Relaxed point defects in WTe2 (P63/mmc)

Each is one defect in a periodic cell, named by the atoms that it adds and removes. Nearby atoms may have rearranged, and its site needn't be the most stable one. Unless it was free, the lattice is the bulk crystal's, which may come from another functional.

W in place of one Te atom (Te35W19, charge +1, atomic moments summing to 0.8 μB), relaxed in r2SCAN+rVV10:
54
Lattice="10.6167 0 0 5.3084 9.1943 0 0 0 14.2122" pbc="T T T"
Te 1.784 1.022 1.776
Te 5.312 1.027 1.787
Te 8.842 1.021 1.778
Te 3.539 4.09 1.788
Te 7.081 4.09 1.785
Te 10.621 4.103 1.778
Te 5.31 7.156 1.787
Te 8.85 7.157 1.789
Te 12.392 7.157 1.786
W 3.534 2.041 3.584
W 7.08 2.044 3.583
W 10.618 2.043 3.552
W 5.306 5.106 3.581
W 8.845 5.103 3.581
W 12.382 5.109 3.583
W 7.072 8.179 3.582
W 10.618 8.173 3.582
W 14.154 8.176 3.584
Te 1.754 1.039 5.37
Te 5.314 1.028 5.373
Te 8.873 1.04 5.369
Te 3.539 4.09 5.37
Te 7.082 4.09 5.372
Te 10.62 4.071 5.366
Te 5.312 7.157 5.37
Te 8.848 7.156 5.369
Te 12.391 7.157 5.376
Te 5.296 5.09 8.71
Te 10.618 8.163 8.745
Te 3.506 2.038 8.815
Te 7.114 2.05 8.84
Te 8.854 5.065 8.811
Te 12.374 5.065 8.814
Te 7.049 8.186 8.818
Te 14.192 8.183 8.836
W 10.608 2.016 8.999
W 5.301 0.963 10.587
W 1.632 1.092 10.582
W 9.005 1.097 10.592
W 10.614 3.915 10.573
W 3.61 4.118 10.59
W 6.999 4.147 10.594
W 5.323 7.035 10.597
W 8.893 7.165 10.584
W 12.343 7.163 10.585
Te 3.547 2.05 12.369
Te 7.059 2.062 12.363
Te 8.827 5.095 12.368
Te 12.4 5.091 12.364
Te 7.067 8.137 12.37
Te 14.171 8.127 12.37
Te 10.613 8.159 12.414
Te 5.295 5.087 12.474
Te 10.619 2.034 12.595
